Relaxed surfaces of Si6Zr5Se4 (P4/n)

Miller indices refer to the conventional cell with roughly a = 8.1 Å, c = 8.4 Å. A slab's termination, or an adsorbate's site, needn't be the most stable one. Unless it was free, the lattice is the bulk crystal's, which may come from another functional.

A (001) slab (16 Se, 24 Si and 20 Zr atoms), relaxed in r2SCAN:
60
Lattice="8.1377 0 0 0 8.1377 0 0 0 29.7945" pbc="T T F"
Se 6.945 0.392 7.419
Se 5.262 3.676 7.419
Se 0.392 5.262 7.419
Se 3.676 6.945 7.419
Si 2.034 2.034 8.173
Zr 4.521 1.208 8.549
Zr 7.686 2.861 8.549
Zr 2.861 4.521 8.549
Zr 1.208 7.686 8.549
Zr 6.103 6.103 8.573
Si 2.854 0.408 10.681
Si 0.408 1.215 10.681
Si 6.103 2.034 10.705
Si 3.661 2.854 10.681
Si 1.215 3.661 10.681
Si 6.918 4.478 10.715
Si 4.478 5.289 10.715
Si 2.034 6.103 10.705
Si 7.729 6.918 10.715
Si 5.289 7.729 10.715
Zr 2.034 2.034 12.794
Zr 6.919 0.43 12.868
Zr 5.287 3.639 12.868
Zr 0.43 5.287 12.868
Zr 3.639 6.919 12.868
Si 6.103 6.103 13.333
Se 4.411 1.239 13.899
Se 7.795 2.83 13.899
Se 2.83 4.411 13.899
Se 1.239 7.795 13.899
Se 6.899 0.343 15.895
Se 5.308 3.726 15.895
Se 0.343 5.308 15.895
Se 3.726 6.899 15.895
Si 2.034 2.034 16.461
Zr 4.499 1.218 16.926
Zr 7.708 2.85 16.926
Zr 2.85 4.499 16.926
Zr 1.218 7.708 16.926
Zr 6.103 6.103 17
Si 2.849 0.409 19.08
Si 0.409 1.22 19.08
Si 6.103 2.034 19.09
Si 3.66 2.849 19.08
Si 1.22 3.66 19.08
Si 6.923 4.477 19.114
Si 4.477 5.283 19.114
Si 2.034 6.103 19.09
Si 7.73 6.923 19.114
Si 5.283 7.73 19.114
Zr 6.93 0.452 21.245
Zr 2.034 2.034 21.222
Zr 5.277 3.617 21.245
Zr 0.452 5.277 21.245
Zr 3.617 6.93 21.245
Si 6.103 6.103 21.622
Se 4.461 1.193 22.376
Se 7.745 2.876 22.376
Se 2.876 4.461 22.376
Se 1.193 7.745 22.376

A (130) slab (32 Se, 48 Si and 40 Zr atoms), relaxed in r2SCAN with the first 50 atoms held:
120
Lattice="8.4075 0 0 0 25.7338 0 0 0 25.2992" pbc="T T F"
Se 3.193 5.148 11.299
Zr 2.172 7.727 11.346
Se 5.214 18.015 11.299
Zr 6.236 20.594 11.346
Si 2.705 0 11.363
Zr 6.315 0 11.363
Se 5.214 2.51 11.362
Zr 2.172 2.59 11.37
Zr 6.236 5.14 11.38
Se 5.214 7.719 11.426
Zr 6.236 10.277 11.356
Se 3.193 10.357 11.364
Zr 2.093 12.867 11.363
Si 5.703 12.867 11.363
Se 3.193 15.377 11.362
Zr 6.236 15.457 11.37
Zr 2.172 18.007 11.38
Se 3.193 20.586 11.426
Zr 2.172 23.144 11.356
Se 5.214 23.224 11.364
Si 0 3.86 12.65
Si 0.029 6.433 12.647
Si 0.029 9.01 12.649
Si 8.379 11.577 12.65
Si 0 16.727 12.65
Si 8.379 19.3 12.647
Si 8.379 21.877 12.649
Si 0.029 24.444 12.65
Si 0.029 1.287 12.652
Si 8.379 14.154 12.652
Se 5.214 0.001 13.873
Zr 6.236 2.58 13.919
Zr 2.172 5.13 13.93
Se 5.214 5.21 13.937
Si 2.705 7.72 13.936
Zr 6.315 7.72 13.936
Se 5.214 10.23 13.935
Zr 2.172 10.31 13.943
Se 3.193 12.868 13.873
Zr 2.172 15.447 13.919
Zr 6.236 17.997 13.93
Se 3.193 18.077 13.937
Zr 2.093 20.587 13.936
Si 5.703 20.587 13.936
Se 3.193 23.097 13.935
Zr 6.236 23.177 13.943
Se 3.193 2.572 14
Zr 6.236 12.86 13.953
Se 5.214 15.439 14
Zr 2.172 25.727 13.953
Si 8.363 1.379 7.693
Si 8.33 3.885 7.717
Si 8.26 6.415 7.715
Si 0.045 14.246 7.693
Si 0.077 16.752 7.717
Si 0.147 19.282 7.715
Si 6.242 5.097 8.418
Si 2.165 17.964 8.418
Se 5.369 10.302 8.53
Se 3.039 23.169 8.53
Se 3.194 2.689 8.619
Se 3.138 7.678 8.57
Se 5.214 15.556 8.619
Se 5.269 20.545 8.57
Se 3.218 12.803 8.713
Se 5.19 25.67 8.713
Zr 2.246 0.099 8.842
Zr 6.162 12.966 8.842
Zr 6.209 2.49 8.918
Zr 2.064 5.158 8.863
Zr 6.192 7.727 8.943
Zr 2.199 15.357 8.918
Zr 6.343 18.025 8.863
Zr 2.215 20.594 8.943
Zr 2.337 10.263 8.984
Zr 6.071 23.129 8.984
Si 8.39 11.587 10.04
Si 0.018 24.454 10.04
Si 0.023 1.295 10.094
Si 8.381 6.445 10.119
Si 0.014 9.031 10.09
Si 8.385 14.162 10.094
Si 0.027 19.312 10.119
Si 8.394 21.898 10.09
Si 8.364 3.848 10.151
Si 0.043 16.715 10.151
Si 8.366 1.275 15.166
Si 8.361 3.879 15.198
Si 0.054 6.457 15.194
Si 8.406 11.562 15.216
Si 0.041 14.142 15.166
Si 0.046 16.746 15.198
Si 8.353 19.324 15.194
Si 0.001 24.428 15.216
Si 0.032 9.006 15.292
Si 8.375 21.873 15.292
Zr 6.127 10.32 16.307
Zr 2.25 12.827 16.344
Zr 2.281 23.187 16.307
Zr 6.158 25.694 16.344
Zr 2.006 2.564 16.449
Zr 6.204 5.187 16.355
Zr 2.384 7.678 16.366
Zr 6.401 15.431 16.449
Zr 2.204 18.054 16.355
Zr 6.023 20.545 16.366
Se 3.106 0.045 16.728
Se 3.115 5.061 16.719
Se 5.351 7.761 16.731
Se 5.302 12.912 16.728
Se 5.292 17.928 16.719
Se 3.057 20.628 16.731
Si 6.207 2.57 16.796
Se 3.106 10.275 16.756
Si 2.2 15.437 16.796
Se 5.301 23.142 16.756
Si 8.199 1.326 17.585
Si 8.187 3.789 17.628
Si 0.209 14.193 17.585
Si 0.221 16.656 17.628

A (131) slab (40 Se, 60 Si and 50 Zr atoms), relaxed in r2SCAN:
150
Lattice="11.7008 0 0 -5.2781 19.3376 0 0 0 26.0785" pbc="T T F"
Si 5.821 8.575 7.303
Se 1.966 1.612 7.506
Se 3.46 13.296 7.537
Se -0.05 17.234 7.527
Se -1.433 5.59 7.569
Zr 1.181 14.754 7.73
Zr -2.435 18.419 7.744
Zr -0.371 3.072 7.782
Zr 7.829 6.887 7.799
Zr 4.488 10.807 7.899
Si 10.308 0.478 8.166
Si 6.013 1.866 8.243
Si 8.597 2.426 8.236
Si 6.894 4.32 8.218
Se 1.783 4.982 8.201
Si 5.157 6.327 8.206
Si 3.512 8.223 8.242
Se -1.706 8.96 8.177
Si 1.83 10.114 8.187
Si 0.173 12.141 8.229
Se 6.776 12.622 8.206
Si -1.542 14.065 8.248
Si -3.337 15.916 8.189
Si 6.659 17.823 8.182
Se 3.271 16.564 8.362
Zr 0.684 7.498 8.701
Zr 5.694 15.224 8.735
Zr 4.182 3.738 8.757
Zr -2.5 11.485 8.785
Zr 2.371 19.172 8.755
Zr 0.74 0.659 9.998
Zr 9.045 4.55 10.019
Zr -1.172 16.16 10.049
Zr 5.612 8.347 10.149
Zr 2.307 12.205 10.063
Si 0.679 14.281 10.117
Se -0.243 3.267 10.337
Se -2.076 18.748 10.263
Se 8.086 7.102 10.355
Si 1.229 9.618 10.546
Se 4.708 10.934 10.503
Si 9.744 0.016 10.576
Si 8.066 1.926 10.595
Si 6.339 3.899 10.601
Si 4.632 5.799 10.617
Si 2.91 7.697 10.588
Si -0.424 11.594 10.604
Si -2.13 13.534 10.622
Si -3.861 15.449 10.574
Si 6.173 17.381 10.566
Se 2.925 2.551 10.824
Se 7.854 10.315 10.789
Se 4.384 14.192 10.833
Se 1.046 17.99 10.783
Si -0.375 6.524 10.867
Zr 5.39 1.319 11.104
Zr 1.918 5.128 11.103
Zr -1.456 8.969 11.116
Zr 6.835 12.854 11.129
Zr 3.502 16.775 11.15
Zr 10.142 2.087 12.499
Zr 6.766 5.962 12.524
Zr 3.283 9.723 12.519
Zr -3.422 17.516 12.48
Si 0.495 0.437 12.597
Zr -0.059 13.627 12.551
Se 9.189 4.655 12.725
Se 5.753 8.567 12.822
Se 2.434 12.316 12.795
Se -0.996 16.244 12.84
Si 7.456 1.444 13.034
Si 5.792 3.375 13.049
Si 4.078 5.31 13.05
Si 2.344 7.179 13.029
Si 0.631 9.113 13.03
Si -1.034 11.045 13.044
Si 7.261 14.931 13.042
Si 5.584 16.895 13.037
Si 3.894 18.832 13.025
Si -2.75 12.994 13.053
Se 2.14 15.582 13.238
Se 3.989 0.172 13.283
Se 0.669 3.921 13.257
Se 8.935 7.833 13.353
Si 5.927 12.051 13.482
Zr 1.203 18.199 13.527
Zr 3.139 2.765 13.559
Zr -0.344 6.527 13.555
Zr 7.982 10.402 13.579
Zr 4.566 14.31 13.598
Zr -2.357 15.051 14.929
Zr 6.01 18.972 14.95
Zr 7.879 3.519 14.963
Zr 4.505 7.361 14.976
Zr 1.033 11.17 14.974
Si 6.797 5.965 15.212
Se -3.239 17.634 15.245
Se 10.269 2.174 15.289
Se 3.498 9.937 15.255
Se 0.098 13.836 15.295
Si 6.847 0.895 15.474
Si 5.194 2.87 15.533
Si 3.512 4.792 15.49
Si 1.79 6.689 15.461
Si 0.084 8.589 15.477
Si -1.643 10.562 15.484
Si -3.321 12.472 15.503
Si 6.672 14.445 15.512
Si 5.006 16.377 15.504
Si 3.275 18.292 15.457
Se 1.715 1.554 15.575
Se 10.038 5.387 15.723
Se 6.666 9.221 15.742
Se 3.221 13.078 15.815
Zr 0.811 4.142 15.929
Zr 4.116 0.283 16.016
Zr 2.316 15.666 16.029
Si 0.466 17.545 15.962
Zr 9.079 7.938 16.059
Zr 5.683 11.83 16.08
Zr 8.923 1.003 17.293
Zr 2.24 8.75 17.321
Zr -1.227 12.654 17.324
Zr 7.152 16.602 17.343
Zr 5.739 4.99 17.377
Se -2.127 15.262 17.716
Si 6.25 0.347 17.849
Si 2.911 4.265 17.837
Si -2.175 10.062 17.842
Si 0.409 10.622 17.836
Si 2.686 17.761 17.831
Si 4.593 2.374 17.891
Se 8.128 3.528 17.901
Si 1.266 6.162 17.872
Se 4.64 7.507 17.877
Si -0.471 8.168 17.86
Si 7.816 12.01 17.912
Si 6.187 14.003 17.896
Si 4.481 15.91 17.89
Se 6.07 19.204 17.872
Zr 1.934 1.682 18.179
Zr -1.406 5.602 18.28
Zr 6.794 9.416 18.297
Zr 3.579 13.407 18.335
Zr -0.036 17.072 18.349
Se 7.856 6.899 18.51
Se -2.315 18.53 18.542
Se 4.457 10.876 18.573
Se 1.195 14.592 18.551
Si 0.601 3.914 18.775

A (211) slab (32 Se, 48 Si and 40 Zr atoms), relaxed in r2SCAN with the first 45 atoms held:
120
Lattice="11.7008 0 0 -0.3815 14.2473 0 0 0 28.2072" pbc="T T F"
Si 6.909 0.319 11.928
Si 9.133 3.2 11.901
Si 11.398 6.053 11.905
Si 2.003 8.869 11.924
Si 4.245 11.734 11.914
Zr 4.776 2.037 12.715
Zr 0.089 3.416 12.746
Zr 7.015 4.864 12.728
Zr 9.291 7.734 12.737
Zr 2.119 13.414 12.706
Zr 9.582 0.531 12.792
Zr 2.41 6.21 12.762
Zr 4.686 9.081 12.77
Zr -0.089 10.529 12.753
Zr 6.925 11.908 12.783
Si 7.456 2.21 13.584
Si 9.698 5.075 13.575
Si 0.303 7.891 13.594
Si 2.568 10.745 13.597
Si 4.792 13.625 13.571
Se 9.165 10.207 13.945
Se -0.327 12.986 13.944
Se 4.609 4.529 14.028
Se 6.817 7.308 14.026
Si 2.683 1.355 14.18
Si 3.358 7.79 14.659
Se 10.925 1.837 14.812
Se 1.433 4.616 14.811
Se 5.987 10.406 14.895
Se 8.195 13.185 14.893
Si 5.738 1.254 15.244
Si 3.091 12.647 15.241
Si 8.044 4.069 15.263
Si 10.286 6.934 15.254
Si 0.868 9.767 15.268
Zr 8.16 8.614 16.046
Zr 1.355 0.064 16.068
Zr 8.451 1.411 16.102
Zr 3.631 2.934 16.077
Zr 10.727 4.281 16.11
Zr 5.952 5.729 16.093
Zr 1.265 7.108 16.123
Zr 3.541 9.978 16.132
Zr 10.436 11.484 16.055
Zr 5.748 12.863 16.085
Si 3.274 10.195 7.796
Se 1.57 0.121 8.029
Se 6.089 5.514 7.954
Se 10.57 11.33 8
Se 8.222 8.272 8.17
Si 5.029 3.42 8.318
Si 10.226 2.298 8.624
Si 0.787 5.224 8.608
Si 3.022 7.99 8.625
Si 5.393 10.853 8.683
Si 7.669 13.63 8.669
Zr 8.21 10.882 9.327
Zr 10.497 13.773 9.317
Zr 1.249 2.418 9.449
Zr 8.067 3.832 9.373
Zr 3.475 5.434 9.433
Zr 10.388 6.957 9.417
Zr 5.763 8.167 9.374
Zr 0.992 9.798 9.433
Zr 6.031 1.028 9.463
Zr 3.207 12.489 9.463
Si 10.841 4.157 10.131
Si 8.675 1.221 10.192
Si 1.351 7.047 10.193
Si 5.991 12.669 10.217
Si 3.695 9.852 10.274
Se 3.542 0.766 10.545
Se 5.746 3.478 10.661
Se 10.278 9.339 10.689
Se 0.772 12.148 10.683
Si 8.483 5.993 10.822
Si 8.914 12.676 11.135
Se 4.902 6.62 11.415
Se 7.119 9.364 11.421
Se 0.339 0.958 11.515
Se 2.555 3.752 11.469
Si 4.049 0.267 16.893
Si 6.362 3.076 16.9
Si 8.627 5.932 16.909
Si 10.833 8.827 16.86
Si 1.416 11.657 16.89
Se 5.718 8.191 17.314
Se 1.171 2.515 17.372
Se 3.504 5.409 17.369
Se 10.231 14.004 17.399
Si 8.468 10.707 17.718
Si 9.715 2.762 18.138
Se 7.085 14.043 18.136
Se 4.882 11.238 18.163
Se 0.38 5.647 18.3
Se 2.503 8.382 18.275
Si 4.65 2.113 18.638
Si 9.093 7.863 18.61
Si 11.34 10.774 18.617
Si 6.936 4.954 18.666
Si 1.95 13.546 18.667
Zr 0.018 8.158 19.294
Zr 7.424 2.216 19.36
Zr 2.487 3.703 19.361
Zr 9.707 5.104 19.372
Zr 4.881 6.716 19.37
Zr 2.393 10.854 19.359
Zr 4.709 13.643 19.379
Zr 0.137 1.108 19.511
Zr 6.875 9.599 19.514
Zr 9.148 12.536 19.508
Si 9.681 9.721 20.125
Si 3.064 1.081 20.183
Si 5.283 3.922 20.193
Si 7.573 6.776 20.181
Si 0.358 12.487 20.208
Se 9.406 0.767 20.764
Se 0.172 3.541 20.796
Se 4.477 8.998 20.8
Se 6.726 12.059 20.817

A (100) slab (16 Se, 24 Si and 20 Zr atoms), relaxed in r2SCAN with the first 27 atoms held:
60
Lattice="8.1377 0 0 0 8.4075 0 0 0 31.2947" pbc="T T F"
Si 7.732 0.029 12.381
Zr 3.644 2.172 12.385
Se 3.723 5.214 12.403
Si 2.034 0 13.198
Si 6.103 2.705 13.198
Zr 6.103 6.315 13.198
Si 4.475 0.029 14.014
Zr 0.425 2.172 14.01
Se 0.346 5.214 13.992
Si 6.92 0.029 14.826
Zr 2.847 6.236 14.807
Se 2.829 3.193 14.886
Se 5.308 5.214 15.578
Si 1.218 8.379 15.638
Zr 5.291 2.172 15.657
Se 7.791 3.193 16.472
Zr 7.713 6.236 16.454
Si 3.663 8.379 16.45
Si 6.103 0 17.267
Zr 2.034 2.093 17.267
Si 2.034 5.703 17.267
Se 4.415 3.193 18.061
Zr 4.494 6.236 18.079
Si 0.406 8.379 18.083
Zr 6.916 2.172 18.876
Si 2.851 8.379 18.895
Se 6.898 5.214 18.955
Si 1.198 8.203 7.662
Se 8.077 3.411 8.088
Si 3.621 8.376 8.505
Zr 7.807 6.104 8.57
Si 2.216 6.361 8.952
Si 6.067 8.285 9.12
Zr 2.002 2.106 9.168
Se 4.407 3.199 9.728
Si 0.402 8.386 9.949
Zr 4.532 6.212 10.107
Zr 6.863 2.215 10.629
Si 2.841 8.368 10.812
Se 6.926 5.127 10.876
Si 5.315 0.024 11.536
Se 1.229 3.173 11.495
Zr 1.227 6.228 11.614
Se 1.249 3.238 19.611
Si 5.269 0.024 19.732
Zr 1.202 6.215 19.744
Si 7.763 0.042 20.525
Zr 3.613 2.17 20.499
Se 3.76 5.184 20.514
Si 6.119 2.568 21.342
Si 2.021 0 21.352
Zr 6.147 6.356 21.426
Zr 0.48 2.249 21.952
Si 4.406 0.063 22.24
Se 0.391 5.336 22.339
Si 6.783 0.384 22.837
Zr 2.984 6.066 22.768
Se 2.669 3.101 23.212
Zr 5.137 2.484 23.59
Se 5.294 5.284 23.894

A (130) slab (32 Se, 48 Si and 40 Zr atoms), relaxed in r2SCAN with the first 60 atoms held:
120
Lattice="8.4075 0 0 0 25.7338 0 0 0 24.0731" pbc="T T F"
Zr 6.236 0.017 10.144
Se 5.214 2.575 10.073
Zr 6.236 5.153 10.12
Zr 2.172 7.703 10.13
Se 5.214 7.784 10.138
Si 2.705 10.294 10.137
Zr 6.315 10.294 10.137
Se 5.214 12.803 10.136
Zr 2.172 12.884 10.144
Se 3.193 15.441 10.073
Zr 2.172 18.02 10.12
Zr 6.236 20.57 10.13
Se 3.193 20.651 10.138
Zr 2.093 23.16 10.137
Si 5.703 23.16 10.137
Se 3.193 25.67 10.136
Zr 2.172 2.567 10.154
Se 3.193 5.146 10.2
Zr 6.236 15.434 10.154
Se 5.214 18.012 10.2
Si 0 1.287 11.424
Si 8.379 3.86 11.421
Si 8.379 6.436 11.423
Si 0.029 9.004 11.424
Si 0.029 11.581 11.426
Si 0 14.154 11.424
Si 0.029 16.727 11.421
Si 0.029 19.303 11.423
Si 8.379 21.871 11.424
Si 8.379 24.447 11.426
Se 5.214 10.295 12.647
Se 3.193 23.162 12.647
Zr 2.172 0.007 12.693
Se 3.193 2.637 12.711
Zr 6.236 2.557 12.704
Zr 2.093 5.147 12.71
Si 5.703 5.147 12.71
Se 3.193 7.657 12.709
Zr 6.236 7.737 12.717
Zr 2.172 10.287 12.727
Zr 6.236 12.874 12.693
Zr 2.172 15.424 12.704
Se 5.214 15.504 12.711
Si 2.705 18.014 12.71
Zr 6.315 18.014 12.71
Se 5.214 20.524 12.709
Zr 2.172 20.604 12.717
Zr 6.236 23.154 12.727
Se 5.214 -0.001 12.774
Se 3.193 12.866 12.774
Si 0.029 1.29 13.997
Si 8.379 3.857 13.997
Si 8.379 6.434 14
Si 0 9.007 13.997
Si 8.379 11.58 13.994
Si 8.379 14.156 13.997
Si 0.029 16.724 13.997
Si 0.029 19.301 14
Si 0 21.874 13.997
Si 0.029 24.447 13.994
Se 5.325 0.137 7.302
Si 1.749 2.573 7.337
Se 5.337 5.029 7.305
Se 3.097 7.711 7.308
Se 5.348 10.278 7.321
Se 3.082 13.004 7.302
Si 6.659 15.44 7.337
Se 3.07 17.896 7.305
Se 5.311 20.578 7.308
Se 3.059 23.144 7.321
Zr 2.378 10.322 7.705
Zr 6.03 23.189 7.705
Zr 6.34 2.569 7.755
Zr 2.199 5.176 7.809
Zr 6.134 7.701 7.765
Zr 6.247 12.836 7.782
Zr 2.067 15.436 7.755
Zr 6.209 18.043 7.809
Zr 2.274 20.568 7.765
Zr 2.161 25.702 7.782
Si 8.394 6.457 8.796
Si 0.021 9.006 8.793
Si 0.047 11.561 8.806
Si 0.014 19.324 8.796
Si 8.387 21.873 8.793
Si 8.36 24.428 8.806
Si 0.044 1.283 8.869
Si 0.045 3.866 8.866
Si 8.364 14.15 8.869
Si 8.363 16.733 8.866
Zr 2.179 2.673 15.173
Zr 2.225 7.767 15.226
Zr 6.197 10.178 15.154
Zr 2.081 12.864 15.249
Zr 6.229 15.54 15.173
Zr 6.183 20.634 15.226
Zr 2.211 23.045 15.154
Zr 6.327 25.731 15.249
Zr 6.153 5.105 15.273
Se 3.244 5.177 15.291
Zr 2.254 17.972 15.273
Se 5.164 18.044 15.291
Se 5.196 2.439 15.484
Se 5.17 7.699 15.456
Se 3.237 10.422 15.48
Se 3.212 15.306 15.484
Se 3.238 20.565 15.456
Se 5.171 23.289 15.48
Si 6.584 12.852 15.554
Si 1.824 25.719 15.554
Si 0.071 3.912 16.385
Si 0.03 6.459 16.412
Si 8.33 8.943 16.377
Si 8.337 16.779 16.385
Si 8.377 19.326 16.412
Si 0.078 21.81 16.377
Si 8.403 1.358 16.483
Si 0.017 11.492 16.474
Si 0.005 14.225 16.483
Si 8.39 24.359 16.474
